Relaxed surfaces of Cs5KTi2O7 (P-1)

Miller indices refer to the conventional cell with roughly a = 7.2 Å, b = 9.7 Å, c = 10.0 Å, alpha = 90.0°, beta = 91.0°, gamma = 90.0°. A slab's termination, or an adsorbate's site, needn't be the most stable one. Unless it was free, the lattice is the bulk crystal's, which may come from another functional.

A (101) slab (20 Cs, 4 K, 28 O and 8 Ti atoms), relaxed in r2SCAN with the first 24 atoms held:
60
Lattice="9.7243 0 0 0.0281 12.4161 0 0 0 26.1501" pbc="T T F"
O 3.011 8.356 10.921
O 2.142 2.336 11.072
O 8.094 5.805 11.17
O 6.587 11.993 11.204
Cs 9.561 0.445 11.352
K 5.274 6.746 11.437
Cs 1.57 5.797 11.915
Cs 3.558 11.985 11.873
O 4.204 4.24 12.017
Cs 7.716 9.394 12.15
O 1.04 10.236 12.067
Cs 7.038 3.194 12.176
Cs 2.235 2.52 14
Cs 2.914 8.72 13.974
O 8.912 1.678 14.083
O 5.748 7.675 14.133
Cs 8.382 6.117 14.235
Cs 6.423 12.345 14.277
K 4.678 5.168 14.714
Cs 0.391 11.469 14.798
O 3.393 12.337 14.946
O 1.858 6.109 14.98
O 7.81 9.578 15.078
O 6.941 3.558 15.229
Cs 2.974 0.465 8.117
Cs 2.003 6.754 8.146
Cs 6.276 4.206 8.37
O 8.909 5.917 8.362
Cs 8.353 10.381 8.353
O 5.602 11.915 8.474
Cs 0.26 3.352 8.958
O 3.245 4.319 9.216
O 7.759 1.438 9.25
K 4.786 9.571 9.301
O 1.868 10.499 9.268
O 6.879 7.891 9.49
Ti 6.246 0.594 9.733
Ti 8.378 6.905 9.759
O 4.936 1.945 10.11
O 0.099 8.129 10.111
Ti 3.628 3.244 10.611
Ti 1.512 9.328 10.589
Ti 6.324 8.67 15.539
Ti 8.44 2.586 15.561
O 0.129 3.785 16.039
O 5.016 9.969 16.04
Ti 1.574 5.009 16.391
Ti 3.706 11.32 16.417
O 3.073 4.023 16.66
K 5.166 2.343 16.849
O 8.084 1.415 16.882
O 6.707 7.595 16.934
O 2.193 10.477 16.9
Cs 9.692 8.562 17.192
O 4.35 -0.001 17.676
Cs 1.599 1.534 17.797
O 1.043 5.997 17.788
Cs 3.676 7.708 17.78
Cs 7.949 5.16 18.004
Cs 6.978 11.449 18.033

A (01-1) slab (20 Cs, 4 K, 28 O and 8 Ti atoms), relaxed in r2SCAN:
60
Lattice="7.2111 0 0 0.1257 13.98 0 0 0 31.0765" pbc="T T F"
Cs 5.917 6.165 8.489
Cs 1.575 9.79 8.638
O 3.902 8.158 9.342
K 1.801 3.385 9.432
O 3.49 5.285 9.633
O 1.16 7.187 9.936
Ti 2.943 6.91 10.195
Cs 4.795 0.285 10.426
O 6.815 2.499 10.534
O 0.424 11.129 10.846
Cs 6.163 8.662 11.436
O 2.272 2.026 11.668
Ti 0.489 1.775 11.931
Cs 4.553 3.89 12.009
O 3.391 7.056 12.044
O 0.167 13.926 12.084
Cs 2.825 10.083 12.225
Ti 7.028 12.063 12.258
O 5.241 11.882 12.484
Cs 0.838 5.381 12.552
O 7.121 2.587 13.434
Cs 3.021 13.574 13.69
O 0.651 11.486 13.759
O 5.778 6.698 13.919
Ti 4.004 7.018 13.856
O 3.154 5.653 14.659
O 3.578 8.575 14.683
K 5.557 10.52 15.043
Cs 6.531 0.038 15.164
Cs 1.917 3.074 15.458
Cs 5.496 4.082 15.619
Cs 0.883 7.118 15.913
K 1.983 10.616 16.034
O 4.26 1.503 16.418
O 3.962 12.561 16.393
Ti 3.41 0.138 17.22
O 1.635 0.458 17.157
O 6.889 9.649 17.318
Cs 4.518 7.562 17.387
O 0.293 4.568 17.643
Cs 6.576 1.775 18.524
O 2.299 9.254 18.593
Ti 0.512 9.073 18.818
Cs 4.714 11.052 18.851
O 4.023 0.1 19.032
O 0.162 7.21 18.992
Cs 2.861 3.266 19.067
Ti 6.925 5.381 19.146
O 5.142 5.13 19.409
Cs 1.377 12.474 19.64
O 7.115 10.007 20.23
O 0.599 4.657 20.543
Cs 2.619 6.871 20.65
Ti 4.471 0.246 20.882
O 6.38 13.949 21.14
O 3.924 1.871 21.443
K 5.613 3.771 21.644
O 3.638 12.978 21.735
Cs 5.965 11.346 22.438
Cs 1.496 0.991 22.588

A (011) slab (20 Cs, 4 K, 28 O and 8 Ti atoms), relaxed in r2SCAN with the first 24 atoms held:
60
Lattice="7.2111 0 0 0.2798 13.8586 0 0 0 31.232" pbc="T T F"
O 5.84 8.615 12.405
Cs 2.657 1.272 12.602
O 3.188 9.17 13.519
O 3.689 3.952 13.662
Cs 0.882 6.966 13.746
Ti 6.989 13.645 13.986
O 5.211 13.824 14.243
O 0.343 1.239 14.665
O 0.403 12.153 14.775
Cs 5.464 10.14 15.11
Cs 4.463 6.453 15.178
K 5.302 2.581 15.632
K 1.735 3.512 15.6
Cs 1.852 9.811 16.122
Cs 2.853 13.498 16.054
O 6.914 7.799 16.457
O 6.694 4.854 16.567
O 2.106 6.127 16.989
Ti 0.327 6.307 17.246
Cs 6.435 12.985 17.486
O 3.348 2.14 17.57
O 4.128 10.781 17.713
Cs 4.38 4.82 18.63
O 1.477 11.336 18.827
Cs 4.757 0.48 8.672
K 2.147 10.845 9.029
Cs 1.764 3.467 9.127
O 7.088 12.299 9.48
O 0.052 1.33 9.653
O 2.595 13.216 10.127
Ti 0.814 13.579 10.3
Cs 6.114 6.234 10.475
O 4.039 3.966 10.729
O 3.446 9.297 10.66
Cs 4.837 11.811 11.542
O 1.395 4.604 11.784
Ti 3.177 4.746 12.104
Ti 4.047 8.439 12.124
O 7.458 13.554 12.128
Cs 6.316 2.761 12.161
O 3.693 6.561 12.154
Cs 1.017 10.518 12.256
Cs 6.3 9.433 18.976
Ti 3.86 1.347 19.128
Cs 0.721 3.331 19.071
O 7.069 6.398 19.104
Ti 3.27 11.512 19.108
O 3.623 13.39 19.078
O 5.642 1.489 19.448
Cs 2.48 8.14 19.69
O 2.998 2.127 20.503
O 3.87 10.654 20.572
Cs 1.203 13.717 20.757
Ti 6.503 6.372 20.932
O 4.721 6.735 21.105
O 6.984 4.763 21.579
O 0.229 7.652 21.752
Cs 5.273 2.625 22.105
K 5.169 9.106 22.203
Cs 2.28 5.612 22.56

A (10-1) slab (20 Cs, 4 K, 28 O and 8 Ti atoms), relaxed in r2SCAN with the first 24 atoms held:
60
Lattice="9.7243 0 0 0.1424 12.1775 0 0 0 28.5949" pbc="T T F"
Cs 2.829 3.792 11.954
Cs 2.235 9.908 11.954
Ti 8.446 11.411 12.361
Ti 6.226 5.259 12.465
O 8.912 9.724 12.78
K 5.189 0.765 13.036
O 5.663 3.616 12.996
Cs 9.561 6.744 13.098
O 8.009 0.218 13.847
O 6.559 6.332 13.876
Cs 1.484 0.923 14.087
Cs 3.529 6.966 14.093
Cs 8.297 3.226 14.508
Cs 6.394 9.361 14.502
O 1.773 3.932 14.748
O 3.365 9.995 14.719
Cs 0.363 9.583 15.497
O 4.118 0.533 15.598
K 4.592 3.385 15.559
O 1.012 6.603 15.815
Ti 3.697 11.068 16.13
Ti 1.477 4.916 16.234
Cs 6.953 0.358 16.641
Cs 7.688 6.419 16.64
Cs 2.183 9.318 8
O 3.352 6.144 8.784
Cs 5.447 4.467 8.909
O 2.177 11.771 9.112
Cs 0.629 5.136 9.274
O 1.005 2.41 9.935
O 4.164 8.736 10.027
K 4.662 11.415 9.996
Ti 3.612 7.034 10.323
Ti 1.513 0.741 10.397
Cs 7.052 8.472 10.717
Cs 7.94 2.222 10.753
O 2.064 6.997 11.219
O 4.897 6.056 11.33
O 0.053 0.035 11.436
O 7.675 5.104 11.399
O 6.911 11.408 11.396
O 2.936 0.832 11.526
O 6.845 3.318 17.069
O 9.728 4.114 17.159
O 3.013 4.919 17.199
O 2.249 11.223 17.196
O 5.027 10.271 17.265
O 7.86 9.33 17.375
Cs 1.842 1.928 17.842
Cs 2.872 7.855 17.878
Ti 8.268 3.409 18.198
Ti 6.312 9.293 18.272
K 5.262 4.912 18.599
O 5.76 7.591 18.568
O 8.777 1.739 18.66
Cs 9.295 11.191 19.321
O 7.746 4.556 19.482
Cs 4.477 11.86 19.686
O 6.572 10.183 19.811
Cs 7.741 7.009 20.594
